Relaxed point defects in HgZnS2 (I-42d)

Each is one defect in a periodic cell, named by the atoms that it adds and removes. Nearby atoms may have rearranged, and its site needn't be the most stable one. Unless it was free, the lattice is the bulk crystal's, which may come from another functional.

Hg in place of one S atom (Hg13S23Zn12, charge -1, atomic moments summing to 0.6 μB), loosely relaxed in r2SCAN:
48
Lattice="2.8419 -8.5256 -5.5711 2.8419 8.5256 -5.5711 8.5256 -2.8419 5.5711" pbc="T T T"
Hg 5.711 -2.79 -8.462
Hg 6.615 2.011 -8.062
Zn 8.473 0.069 -8.029
S 4.23 -4.353 -7.03
S 4.23 1.169 -6.955
S 7.088 -1.354 -6.855
Zn 5.951 -5.387 -5.947
Hg 13.865 -2.897 -5.639
Zn 5.614 -0.046 -5.559
Hg 8.606 -2.91 -5.464
Hg 2.738 -2.928 -5.365
Hg 4.81 -7.435 -4.973
S 6.99 1.387 -4.287
S 6.888 -4.295 -4.155
S 4.463 4.294 -4.249
S 12.429 -4.362 -4.141
S 4.425 -1.428 -4.141
S 10.183 -1.449 -4.139
Zn 5.818 2.883 -2.984
Hg 8.526 -5.744 -2.759
Zn 5.639 -2.839 -2.758
Hg 8.513 -0.025 -2.794
Zn 11.32 -2.895 -2.693
Hg 2.766 0.017 -2.747
S 4.411 1.682 -1.618
S 9.839 -9.657 -1.528
S 1.352 -1.66 -1.499
S 7.124 4.096 -1.474
S 4.228 -3.994 -1.366
S 7.084 -1.612 -1.383
S 9.939 1.612 -1.434
S 9.908 -4.132 -1.327
S 7.177 -7.282 -1.227
Zn 2.784 -2.77 -0.071
Hg 11.409 -0.018 -0.088
Zn 8.474 2.798 -0.085
Hg 5.717 -5.524 -0.017
Zn 8.52 -2.833 0.009
Hg 5.607 0.005 -0.007
Zn 8.637 -8.505 0.111
S 7.251 1.413 1.332
S 7.335 -4.235 1.446
S 9.746 -1.378 1.363
S 3.874 -1.262 1.414
S 9.928 -7.334 1.579
Zn 8.588 -5.826 2.675
Hg 5.602 -2.753 2.656
Zn 8.533 0.031 2.742

Zn in place of one S atom (Hg12S23Zn13, charge +2), loosely relaxed in r2SCAN:
48
Lattice="2.8419 -8.5256 -5.5711 2.8419 8.5256 -5.5711 8.5256 -2.8419 5.5711" pbc="T T T"
Hg 5.579 -2.703 -8.603
Hg 5.436 2.913 -8.205
Zn 8.752 -0.345 -8.026
S 4.251 -4.395 -7.093
S 7.038 -1.304 -6.953
S 4.213 1.152 -6.955
Zn 5.859 -5.383 -5.884
Zn 5.691 -0.002 -5.574
Zn 5.637 5.555 -5.626
Hg 8.494 -2.835 -5.47
Zn 11.293 0.035 -5.549
Hg 8.423 2.798 -5.46
Hg 3.199 -7.593 -4.923
S 12.653 -4.052 -4.35
S 6.86 -4.334 -4.162
S 4.469 -1.485 -4.242
S 10.116 -1.416 -4.161
S 4.424 4.234 -4.154
S 6.864 1.353 -4.106
Hg 2.678 -0.203 -3.118
Hg 8.523 -5.727 -2.78
Zn 5.616 -2.895 -2.81
Zn 11.339 -2.92 -2.839
Zn 5.688 2.845 -2.816
Hg 8.583 0.001 -2.718
Hg 8.83 5.496 -2.399
S 7.076 -1.684 -1.457
S 7.043 -7.257 -1.367
S 4.244 -4.164 -1.424
S 9.906 -4.083 -1.417
S 4.145 1.455 -1.358
S 9.962 1.646 -1.368
S 7.038 4.063 -1.373
S 9.933 -9.667 -1.318
S 1.418 -1.573 -1.325
Hg 11.354 -5.699 -0.079
Zn 8.472 -2.881 -0.037
Hg 5.987 -0.002 0.009
Hg 11.347 -0.018 0.023
Zn 2.647 0.082 -0.031
Zn 8.576 2.93 0.013
S 9.67 -1.426 1.346
S 3.98 -1.309 1.268
S 9.735 -7.064 1.367
S 7.254 -4.284 1.388
S 7.357 1.489 1.411
Zn 8.506 -5.658 2.792
Zn 8.485 -0.029 2.789

Zn in place of one S atom (Hg12S23Zn13, charge +4), relaxed in r2SCAN:
48
Lattice="2.8419 -8.5256 -5.5711 2.8419 8.5256 -5.5711 8.5256 -2.8419 5.5711" pbc="T T T"
Hg 5.653 -2.817 -8.371
Zn 8.802 -0.341 -7.98
Hg 5.314 3.103 -7.97
S 4.223 -4.425 -6.936
S 7.059 -1.261 -6.928
S 4.222 1.185 -6.911
Zn 5.974 -5.296 -5.869
Zn 5.717 0.027 -5.555
Zn 11.346 0.024 -5.491
Hg 8.461 2.793 -5.483
Hg 8.468 -2.8 -5.399
Zn 5.612 5.523 -5.402
S 4.48 -1.446 -4.201
S 6.834 -4.264 -4.086
S 12.565 -4.249 -4.124
S 10.151 -1.415 -4.149
S 6.904 1.376 -4.119
S 4.364 4.169 -4.085
Hg 2.81 0.1 -3.442
Zn 11.322 -2.831 -2.761
Hg 8.613 0.034 -2.776
Zn 5.772 2.86 -2.823
Hg 8.452 -5.643 -2.693
Zn 5.555 -2.863 -2.736
Hg 8.595 5.536 -2.637
S 7.098 -1.658 -1.493
S 9.884 -9.686 -1.391
S 9.921 -4.054 -1.38
S 9.935 1.72 -1.38
S 7.096 -7.273 -1.319
S 4.221 -4.074 -1.298
S 1.509 -1.539 -1.32
S 4.242 1.55 -1.338
S 7.011 4.107 -1.329
Zn 3.198 -0.229 -0.484
Hg 11.018 5.473 -0.276
Zn 8.475 -2.851 -0.06
Hg 11.297 0.05 -0.05
Hg 11.34 -5.634 -0.031
Hg 6.257 0.008 0.037
Zn 8.493 2.898 0.023
S 4.035 -1.33 1.337
S 9.592 -1.322 1.327
S 9.762 -7.053 1.393
S 7.256 -4.223 1.361
S 7.319 1.557 1.526
Zn 8.429 -5.692 2.673
Zn 8.515 0.043 2.846

Zn in place of one S atom (Hg12S23Zn13, charge -2), loosely relaxed in r2SCAN:
48
Lattice="2.8419 -8.5256 -5.5711 2.8419 8.5256 -5.5711 8.5256 -2.8419 5.5711" pbc="T T T"
Hg 5.606 -2.734 -8.51
Hg 6.556 1.795 -8.227
Zn 8.503 0.013 -7.822
S 4.242 -4.38 -7.037
S 4.21 1.184 -6.938
S 7.042 -1.4 -6.797
Zn 5.735 -5.643 -5.799
Zn 5.582 -0.041 -5.529
Hg 8.575 -2.949 -5.375
Hg 2.89 -8.019 -5.327
Zn 5.275 -7.6 -4.618
S 6.966 1.405 -4.288
S 4.43 4.341 -4.257
S 6.832 -4.299 -4.164
S 12.477 -4.222 -4.243
S 4.375 -1.433 -4.144
S 10.171 -1.432 -4.113
Zn 5.762 2.906 -3.007
Hg 8.439 -5.731 -2.768
Zn 5.611 -2.84 -2.766
Hg 8.496 -0.004 -2.79
Zn 11.332 -2.922 -2.707
Hg 2.717 -0.001 -2.736
S 4.35 1.698 -1.676
S 9.825 -9.624 -1.506
S 7.067 4.127 -1.491
S 4.144 -4.02 -1.442
S 1.269 -1.564 -1.44
S 7.041 -1.594 -1.384
S 9.905 1.651 -1.44
S 9.883 -4.122 -1.335
S 7.175 -7.246 -1.129
Zn 2.742 -2.743 -0.127
Hg 11.377 0.023 -0.081
Hg 5.596 0.106 -0.064
Zn 8.485 2.9 -0.078
Hg 5.625 -5.456 -0.044
Zn 8.495 -2.811 0.003
Hg 11.258 -5.81 0.149
Zn 8.654 -8.488 0.164
S 7.234 1.48 1.321
S 7.285 -4.21 1.417
S 9.709 -1.345 1.351
S 3.774 -1.154 1.374
S 9.911 -7.275 1.629
Zn 8.573 -5.737 2.699
Zn 8.476 0.073 2.737
Hg 5.617 -2.713 2.759

Zn in place of one S atom (Hg12S23Zn13, charge +1, atomic moments summing to 0.6 μB), loosely relaxed in r2SCAN:
48
Lattice="2.8419 -8.5256 -5.5711 2.8419 8.5256 -5.5711 8.5256 -2.8419 5.5711" pbc="T T T"
Hg 5.546 -2.7 -8.581
Hg 5.681 2.707 -8.317
Zn 8.752 -0.345 -8.029
S 4.258 -4.399 -7.069
S 7.03 -1.291 -6.948
S 4.159 1.157 -6.887
Zn 5.704 -5.634 -5.812
Zn 5.648 -0.01 -5.565
Zn 5.61 5.562 -5.62
Hg 8.428 -2.884 -5.469
Zn 11.296 0.05 -5.512
Hg 8.429 2.835 -5.475
Hg 3.365 -7.263 -5.001
S 12.683 -4.027 -4.356
S 6.791 -4.404 -4.196
S 4.46 -1.527 -4.242
S 10.099 -1.456 -4.181
S 6.88 1.354 -4.135
S 4.419 4.255 -4.136
Hg 2.704 -0.187 -3.113
Hg 8.494 -5.693 -2.771
Zn 5.607 -2.93 -2.8
Zn 11.373 -2.914 -2.825
Hg 8.593 0.001 -2.754
Zn 5.696 2.841 -2.824
Zn 11.315 2.869 -2.763
Hg 8.862 5.517 -2.355
S 7.095 -1.702 -1.475
S 4.244 1.474 -1.456
S 7.042 -7.266 -1.358
S 4.224 -4.139 -1.389
S 9.922 -4.103 -1.412
S 9.92 1.651 -1.353
S 7.051 4.081 -1.381
S 9.963 -9.627 -1.298
S 1.407 -1.582 -1.342
Hg 5.989 0.014 -0.05
Zn 2.646 0.083 -0.088
Hg 11.279 -5.783 -0.001
Zn 8.5 -2.878 -0.038
Hg 11.357 0.013 0.009
Zn 8.577 2.964 0.046
S 3.974 -1.28 1.252
S 9.675 -7.073 1.446
S 7.249 -4.252 1.398
S 9.668 -1.415 1.357
S 7.329 1.503 1.401
Zn 8.49 0.016 2.772

Zn in place of one S atom (Hg12S23Zn13, charge -1, atomic moments summing to 0.6 μB), loosely relaxed in r2SCAN:
48
Lattice="2.8419 -8.5256 -5.5711 2.8419 8.5256 -5.5711 8.5256 -2.8419 5.5711" pbc="T T T"
Hg 5.601 -2.705 -8.526
Hg 6.663 1.955 -8.221
Zn 8.51 0.013 -7.792
S 4.209 -4.346 -7.059
S 4.286 1.213 -6.991
S 7.031 -1.381 -6.792
Zn 5.672 -5.601 -5.827
Hg 2.909 2.858 -5.691
Hg 2.939 -7.972 -5.615
Zn 5.573 -0.031 -5.526
Hg 8.5 -2.948 -5.356
Zn 11.442 0.026 -5.4
Zn 5.173 -7.691 -4.617
S 12.574 -4.129 -4.312
S 6.777 -4.363 -4.15
S 4.379 -1.448 -4.153
S 6.911 1.411 -4.225
S 4.424 4.328 -4.211
S 10.128 -1.449 -4.122
Zn 5.692 2.877 -2.91
Zn 5.574 -2.869 -2.753
Hg 2.704 -0.036 -2.786
Hg 8.493 0.002 -2.776
Hg 8.474 -5.72 -2.745
Zn 11.384 -2.89 -2.745
Hg 8.541 5.68 -2.701
S 9.781 -9.568 -1.565
S 4.277 1.642 -1.567
S 1.279 -1.611 -1.467
S 9.924 -4.098 -1.371
S 4.136 -4.021 -1.375
S 7.045 -1.628 -1.396
S 9.911 1.64 -1.432
S 7.04 4.119 -1.448
S 7.163 -7.215 -1.121
Zn 2.715 -2.738 -0.07
Zn 8.532 2.925 -0.059
Hg 5.6 -5.479 0.046
Zn 8.521 -2.818 -0.011
Hg 5.674 0.052 -0.044
Hg 11.212 -5.787 0.157
S 9.739 -1.346 1.326
S 7.253 1.512 1.316
S 7.323 -4.228 1.418
S 3.745 -1.07 1.371
S 9.922 -7.325 1.607
Zn 8.581 -5.796 2.693
Zn 8.51 0.086 2.684

Hg in place of one S atom (Hg25S47Zn24, charge +2), relaxed in r2SCAN:
96
Lattice="-8.5256 -8.5256 -5.5711 8.5256 -8.5256 -5.5711 5.6838 -5.6838 11.1421" pbc="T T T"
Hg 1.587 -15.632 -9.739
Hg -0.326 -13.951 -8.02
S -4.271 -12.574 -6.956
S 1.395 -18.326 -6.928
S 1.451 -12.6 -6.937
Zn 5.652 -11.405 -5.557
Hg 2.84 -8.527 -5.558
Zn 0.01 -17.054 -5.535
Hg 2.829 -14.237 -5.478
Zn 0.011 -11.342 -5.546
Hg -2.777 -8.526 -5.544
S 4.467 -18.469 -4.163
S -1.209 -12.807 -4.197
S 4.449 -12.801 -4.158
S -4.434 -9.947 -4.18
S 1.229 -9.947 -4.158
S -1.194 -7.109 -4.168
S 4.462 -7.106 -4.167
S 1.22 -15.654 -4.149
S 6.889 -9.994 -4.135
Zn -0.007 -14.216 -2.771
Zn 5.675 -14.215 -2.766
Hg -2.785 -11.412 -2.768
Hg 2.845 -11.361 -2.752
Hg 8.543 -11.445 -2.791
Zn 0.006 -8.537 -2.759
Zn 5.654 -8.528 -2.788
Hg -2.777 -5.688 -2.795
Hg 2.837 -5.688 -2.766
Hg 2.85 -17.074 -2.75
Zn -5.419 -8.854 -2.469
S 4.24 -21.091 -1.414
S -1.422 -15.435 -1.383
S 4.253 -15.435 -1.382
S 1.415 -12.992 -1.392
S 7.095 -12.998 -1.378
S -1.435 -9.742 -1.383
S 4.266 -9.747 -1.378
S -4.244 -7.266 -1.373
S 1.425 -7.31 -1.379
S 7.075 -7.331 -1.356
S -1.419 -4.051 -1.387
Hg 5.709 -16.985 0.019
Zn -2.836 -14.212 -0.008
Zn 2.829 -14.205 0.004
Zn 8.524 -14.214 0
Hg 0.011 -11.361 -0.022
Hg 5.682 -11.367 0.01
Zn -2.832 -8.525 0.027
Zn 2.836 -8.536 0.013
Hg -0.006 -5.687 -0.022
Zn 2.839 -2.857 0.031
Hg 5.596 -5.667 0.077
S 4.054 -18.431 1.366
S 1.609 -15.626 1.396
S 7.313 -15.618 1.419
S -1.624 -12.776 1.378
S 4.069 -12.801 1.389
S 9.73 -12.786 1.403
S 1.62 -9.964 1.406
S 7.307 -9.953 1.4
S -1.628 -7.087 1.394
S 4.051 -7.133 1.429
S 1.632 -4.288 1.39
Hg 11.3 -14.252 2.74
Hg -0.014 -14.185 2.711
Hg 0.025 -8.477 2.72
Zn 2.819 -17.026 2.793
Zn 8.521 -17.04 2.783
Hg 5.676 -14.196 2.806
Zn -2.82 -11.375 2.769
Zn 2.865 -11.387 2.776
Zn 8.519 -11.36 2.807
Hg 5.699 -8.544 2.805
Zn 2.838 -5.696 2.813
S 9.937 -15.851 4.197
S 4.265 -15.838 4.183
S 1.438 -12.634 4.179
S 7.11 -12.594 4.19
S 4.26 -10.163 4.187
S 9.951 -10.156 4.196
S -1.443 -10.104 4.165
S 1.425 -6.919 4.205
S 4.268 -4.46 4.177
Zn 0.264 -11.052 5.285
Zn 5.697 -11.364 5.572
Zn 11.35 -11.378 5.596
Hg 2.911 -8.499 5.565
Hg 8.524 -8.53 5.569
Hg 2.883 -2.893 5.643
S 6.918 -9.954 6.967
S 1.247 -9.947 6.99
S 4.481 -7.092 6.992
Zn 5.703 -8.553 8.345
S 7.137 -7.301 9.744
Hg 5.362 -5.949 10.826

One Zn vacancy (Hg24S48Zn23, charge -2), relaxed in r2SCAN:
95
Lattice="-8.5256 -8.5256 -5.5711 8.5256 -8.5256 -5.5711 5.6838 -5.6838 11.1421" pbc="T T T"
S 1.629 -15.626 -9.741
Hg -0.074 -14.32 -8.237
S 1.416 -12.615 -6.979
S 1.359 -18.148 -6.92
S -4.254 -12.6 -6.945
Hg 2.76 -19.771 -5.687
Zn 0.003 -11.407 -5.574
Zn 5.678 -11.367 -5.568
Hg -2.838 -8.536 -5.571
Hg 2.827 -8.547 -5.56
Hg 8.51 -8.526 -5.503
Hg 2.716 -14.285 -5.437
S 4.437 -18.471 -4.162
S 1.086 -15.687 -4.221
S -1.235 -12.82 -4.194
S 4.447 -12.804 -4.202
S -4.45 -9.956 -4.184
S 1.213 -9.974 -4.163
S 6.885 -9.964 -4.167
S -1.236 -7.101 -4.164
S 4.443 -7.11 -4.191
Hg 2.74 -16.97 -2.895
Zn 0.039 -14.237 -2.801
Zn 5.672 -14.194 -2.774
Hg -2.842 -11.422 -2.806
Hg 2.886 -11.366 -2.755
Zn -5.712 -8.582 -2.766
Zn -0.007 -8.533 -2.78
Zn 5.701 -8.48 -2.763
Hg 2.849 -5.675 -2.782
Hg 8.6 -11.273 -2.675
Hg -2.883 -5.709 -2.737
S 4.257 -21.126 -1.382
S -1.442 -15.417 -1.393
S 4.252 -15.443 -1.4
S 1.419 -12.977 -1.382
S 7.102 -12.97 -1.41
S -1.444 -9.755 -1.397
S 4.285 -9.759 -1.373
S -4.299 -7.303 -1.372
S 1.421 -7.309 -1.389
S -1.424 -4.071 -1.396
S 7.151 -7.434 -1.345
Hg 5.75 -5.81 -0.111
Hg 5.653 -17.059 0.01
Zn 2.844 -14.21 -0.003
Zn 8.513 -14.184 -0.011
Hg -0.007 -11.365 -0.005
Zn -2.875 -8.535 0.004
Zn 2.867 -8.529 0.006
Hg 0.004 -5.681 0.024
Zn 2.841 -2.854 0.007
Hg 5.796 -11.306 0.122
S 7.427 -9.906 1.346
S 4.071 -18.492 1.408
S 1.612 -15.637 1.386
S 7.302 -15.63 1.383
S -1.629 -12.783 1.401
S 4.06 -12.777 1.381
S 9.748 -12.77 1.374
S 1.616 -9.946 1.4
S -1.635 -7.106 1.392
S 4.079 -7.116 1.408
S 1.609 -4.26 1.404
Hg 5.793 -8.604 2.669
Zn 2.835 -17.066 2.78
Zn 8.507 -17.064 2.791
Hg -0.011 -14.224 2.783
Hg 5.672 -14.207 2.77
Hg 11.338 -14.18 2.761
Zn -2.87 -11.361 2.789
Zn 2.846 -11.367 2.795
Zn 8.475 -11.357 2.766
Hg -0.007 -8.516 2.788
Zn 2.861 -5.686 2.776
S 4.265 -15.842 4.173
S 9.941 -15.831 4.168
S 1.415 -12.592 4.179
S 7.091 -12.609 4.192
S 9.951 -10.159 4.162
S -1.428 -10.143 4.177
S 4.271 -10.131 4.17
S 1.42 -6.898 4.177
S 4.24 -4.453 4.206
Hg 8.522 -8.532 5.503
Zn -0.015 -11.37 5.579
Zn 5.667 -11.368 5.571
Zn 11.355 -11.356 5.57
Hg 2.845 -8.53 5.556
Zn 5.669 -5.683 5.573
S 1.225 -9.948 6.962
S 6.901 -9.945 6.959
S 4.45 -7.106 6.975
Zn 5.682 -8.526 8.361
S 7.094 -7.305 9.765
